Relaxed point defects in Hf6Pd16Si7 (Fm-3m)

Each is one defect in a periodic cell, named by the atoms that it adds and removes. Nearby atoms may have rearranged, and its site needn't be the most stable one. Unless it was free, the lattice is the bulk crystal's, which may come from another functional.

One interstitial Pd atom (Hf12Pd33Si14), relaxed in r2SCAN with the lattice free:
59
Lattice="-6.0771 0 6.0771 6.0771 0 6.0771 0 12.2084 0" pbc="T T T"
Pd 1.402 4.658 1.406
Pd 1.442 7.439 1.447
Pd 1.94 10.21 1.945
Pd 1.999 2.003 2.003
Hf -0.005 0.082 2.615
Si -0.005 3.088 3.019
Si 3.034 6.098 3.039
Si 3.034 12.192 3.039
Si -0.005 9.169 3.065
Hf -0.005 6.116 3.629
Pd 4.069 2.003 4.074
Pd -1.976 4.142 4.106
Pd 1.966 4.142 4.106
Pd -1.979 8.107 4.103
Pd 1.97 8.107 4.103
Pd 4.128 10.21 4.132
Pd 4.626 7.439 4.63
Pd -1.404 1.471 4.678
Pd 1.395 1.471 4.678
Pd 4.666 4.658 4.671
Pd -1.426 10.814 4.656
Pd 1.417 10.814 4.656
Si -0.005 0.001 6.077
Hf -3.466 0.082 6.077
Hf 3.457 0.082 6.077
Hf 6.072 2.494 6.077
Si -3.063 3.088 6.077
Si 3.053 3.088 6.077
Hf -0.005 3.667 6.077
Hf -2.453 6.116 6.077
Hf 2.444 6.116 6.077
Si 6.072 6.073 6.077
Hf -0.005 8.6 6.077
Si -3.017 9.169 6.077
Si 3.007 9.169 6.077
Hf 6.072 9.213 6.077
Pd 6.072 11.754 6.077
Pd -1.404 1.471 7.477
Pd 1.395 1.471 7.477
Pd 4.666 4.658 7.483
Pd 4.626 7.439 7.524
Pd -1.426 10.814 7.499
Pd 1.417 10.814 7.499
Pd -1.976 4.142 8.048
Pd 1.966 4.142 8.048
Pd 4.128 10.21 8.022
Pd 4.069 2.003 8.08
Pd -1.979 8.107 8.052
Pd 1.97 8.107 8.052
Hf -0.005 6.116 8.525
Si -0.005 3.088 9.135
Si 3.034 6.098 9.116
Si -0.005 9.169 9.089
Si 3.034 12.192 9.116
Hf -0.005 0.082 9.539
Pd 1.999 2.003 10.151
Pd 1.94 10.21 10.209
Pd 1.402 4.658 10.748
Pd 1.442 7.439 10.707
